Relaxed structures: Fm-3m RbF(100) on Fd-3m Ge(100)

5 cells of RbF(100) on 5 of Ge(100), with [03-1] along [01-3]; the film is strained by +1.2% and +1.2% in the plane and −0.3% along its normal. The learned potential PET-MAD placed the film on the substrate, for up to three pairs of terminations. DFT then relaxed up to 6 Å on each side of the interface, with the rest of the substrate held and the rest of the film rigid, and the same atoms of each slab alone.

The interface (35 F, 80 Ge, 10 H and 35 Rb atoms), relaxed in r2SCAN+rVV10:
160
Lattice="4.0008 8.0016 0 -8.0016 4.0008 0 0 0 56" pbc="T T F"
H -2.807 2.016 7.017
H -1.188 2.007 7.022
H -6.807 6.016 7.017
H -5.189 6.008 7.022
H -2.807 6.016 7.017
H -1.188 6.008 7.022
H 1.194 6.016 7.017
H 2.812 6.008 7.022
H -2.807 10.017 7.017
H -1.188 10.009 7.022
Ge -3.996 2.009 7.961
Ge 0.005 2.009 7.961
Ge -3.996 6.01 7.961
Ge 0.005 6.01 7.961
Ge -3.996 10.011 7.961
Ge 0.003 0.008 9.338
Ge -3.997 4.009 9.338
Ge 0.003 4.009 9.338
Ge -3.997 8.01 9.338
Ge 0.003 8.01 9.338
Ge -5.998 4.005 10.748
Ge -1.997 4.005 10.748
Ge 2.004 4.005 10.748
Ge -1.997 8.006 10.748
Ge 2.004 8.006 10.748
Ge -1.999 2.005 12.169
Ge -6 6.005 12.169
Ge -1.999 6.005 12.169
Ge 2.001 6.005 12.169
Ge -2 10.006 12.169
Ge -4.001 2 13.585
Ge 0 2 13.585
Ge -4.001 6.001 13.585
Ge 0 6.001 13.585
Ge -4.001 10.002 13.585
Ge 0 0 15
Ge -4.001 4.001 15
Ge 0 4.001 15
Ge -4.001 8.002 15
Ge 0 8.002 15
Ge -6.001 4.001 16.414
Ge -2 4.001 16.414
Ge 2 4.001 16.414
Ge -2 8.002 16.414
Ge 2 8.002 16.414
Ge -2 2 17.829
Ge -6.001 6.001 17.829
Ge -2 6.001 17.829
Ge 2 6.001 17.829
Ge -2 10.002 17.829
Ge -4.001 2 19.243
Ge 0 2 19.243
Ge -4.001 6.001 19.243
Ge 0 6.001 19.243
Ge -4.001 10.002 19.243
Ge 0 0 20.658
Ge -4.001 4.001 20.658
Ge 0 4.001 20.658
Ge -4.001 8.002 20.658
Ge 0 8.002 20.658
Ge -6.001 4.001 22.072
Ge -2 4.001 22.072
Ge 2 4.001 22.072
Ge -2 8.002 22.072
Ge 2 8.002 22.072
Ge -2 2 23.487
Ge -6.001 6.001 23.487
Ge -2 6.001 23.487
Ge 2 6.001 23.487
Ge -2 10.002 23.487
Ge -0.012 1.916 24.887
Ge -4.012 2.076 24.891
Ge -4 6.008 24.949
Ge 0.008 6.076 24.885
Ge -3.991 9.935 24.895
Ge -0.012 3.995 26.168
Ge 0.018 8.108 26.308
Ge -4.046 11.894 26.332
Ge -4.035 4.032 26.408
Ge -4 7.987 26.416
Ge -1.945 3.859 27.729
Ge 1.91 4.117 27.738
Ge 1.979 8.002 27.785
Ge -1.974 8.127 27.844
Ge -6.054 3.857 27.853
Ge 0.997 2 28.545
Ge -1.015 5.977 28.504
Ge -1.412 1.962 29.245
Ge 1.356 6.033 29.228
Ge -1.197 10.004 29.373
F -2.376 9.925 30.875
Rb -5.638 4.889 32.082
Rb -2.489 7.066 32.062
Rb -0.048 4 32.158
Rb 3.035 6.382 32.208
Rb -3.025 1.551 32.285
F -5.229 7.574 32.342
F -2.902 4.367 32.351
F 0.235 6.877 32.445
F -0.325 1.096 32.463
F -0.054 3.979 35.021
Rb -2.835 4.418 35.04
F -5.647 4.712 34.968
F -2.459 7.247 34.961
Rb -5.27 7.548 35.033
F 0.707 9.605 35.045
F -4.806 10.356 35.021
Rb -0.439 1.187 35.096
Rb 0.348 6.767 35.08
Rb -2.052 9.978 35.098
F -0.446 1.178 37.83
Rb -0.046 3.979 37.83
F -2.847 4.379 37.83
Rb -5.647 4.779 37.83
Rb 3.155 6.379 37.83
F 0.354 6.779 37.83
Rb -2.447 7.179 37.83
F -5.247 7.58 37.83
Rb 0.754 9.58 37.83
F -2.047 9.98 37.83
Rb -0.446 1.178 40.617
F -0.046 3.979 40.617
Rb -2.847 4.379 40.617
F -5.647 4.779 40.617
F 3.155 6.379 40.617
Rb 0.354 6.779 40.617
F -2.447 7.179 40.617
Rb -5.247 7.58 40.617
F 0.754 9.58 40.617
Rb -2.047 9.98 40.617
F -0.446 1.178 43.404
Rb -0.046 3.979 43.404
F -2.847 4.379 43.404
Rb -5.647 4.779 43.404
Rb 3.155 6.379 43.404
F 0.354 6.779 43.404
Rb -2.447 7.179 43.404
F -5.247 7.58 43.404
Rb 0.754 9.58 43.404
F -2.047 9.98 43.404
Rb -0.436 1.187 46.188
F -0.049 3.981 46.218
Rb -2.837 4.387 46.188
F -5.651 4.781 46.218
F 3.151 6.381 46.218
Rb 0.364 6.788 46.188
F -2.45 7.182 46.218
Rb -5.237 7.588 46.188
F 0.751 9.582 46.218
Rb -2.037 9.988 46.188
F -0.448 1.177 48.93
F -2.849 4.377 48.93
F 0.352 6.778 48.93
F -5.249 7.578 48.93
F -2.048 9.978 48.93
Rb -0.047 3.979 48.98
Rb -5.648 4.779 48.98
Rb 3.154 6.38 48.98
Rb -2.447 7.18 48.98
Rb 0.753 9.58 48.98

The strained slab of Fm-3m RbF(100) alone (35 F and 35 Rb atoms), relaxed in r2SCAN+rVV10:
70
Lattice="4.0008 8.0016 0 -8.0016 4.0008 0 0 0 30.24" pbc="T T F"
F -0.449 1.179 6.806
Rb -0.047 3.98 6.755
F -2.849 4.38 6.806
Rb -5.649 4.78 6.755
Rb 3.153 6.38 6.755
F 0.351 6.78 6.806
Rb -2.448 7.18 6.755
F -5.25 7.58 6.806
Rb 0.753 9.581 6.755
F -2.049 9.981 6.806
F -0.049 3.98 9.523
F -5.65 4.78 9.523
F 3.152 6.38 9.523
F -2.45 7.181 9.523
F 0.751 9.581 9.523
Rb -0.447 1.179 9.553
Rb -2.847 4.38 9.553
Rb 0.353 6.78 9.553
Rb -5.248 7.58 9.553
Rb -2.047 9.981 9.553
F -0.446 1.178 12.335
Rb -0.046 3.979 12.335
F -2.846 4.379 12.335
Rb -5.647 4.779 12.335
Rb 3.155 6.379 12.335
F 0.354 6.779 12.335
Rb -2.446 7.179 12.335
F -5.247 7.58 12.335
Rb 0.754 9.58 12.335
F -2.046 9.98 12.335
Rb -0.446 1.178 15.122
F -0.046 3.979 15.122
Rb -2.846 4.379 15.122
F -5.647 4.779 15.122
F 3.155 6.379 15.122
Rb 0.354 6.779 15.122
F -2.446 7.179 15.122
Rb -5.247 7.58 15.122
F 0.754 9.58 15.122
Rb -2.046 9.98 15.122
F -0.446 1.178 17.909
Rb -0.046 3.979 17.909
F -2.846 4.379 17.909
Rb -5.647 4.779 17.909
Rb 3.155 6.379 17.909
F 0.354 6.779 17.909
Rb -2.446 7.179 17.909
F -5.247 7.58 17.909
Rb 0.754 9.58 17.909
F -2.046 9.98 17.909
Rb -0.436 1.187 20.693
F -0.049 3.981 20.723
Rb -2.837 4.388 20.693
F -5.65 4.781 20.723
F 3.152 6.382 20.723
Rb 0.364 6.788 20.693
F -2.45 7.182 20.723
Rb -5.237 7.588 20.693
F 0.751 9.582 20.723
Rb -2.036 9.989 20.693
F -0.448 1.177 23.435
F -2.848 4.377 23.435
F 0.352 6.778 23.435
F -5.249 7.578 23.435
F -2.048 9.978 23.435
Rb -0.046 3.979 23.485
Rb -5.648 4.779 23.485
Rb 3.154 6.38 23.485
Rb -2.447 7.18 23.485
Rb 0.754 9.58 23.485
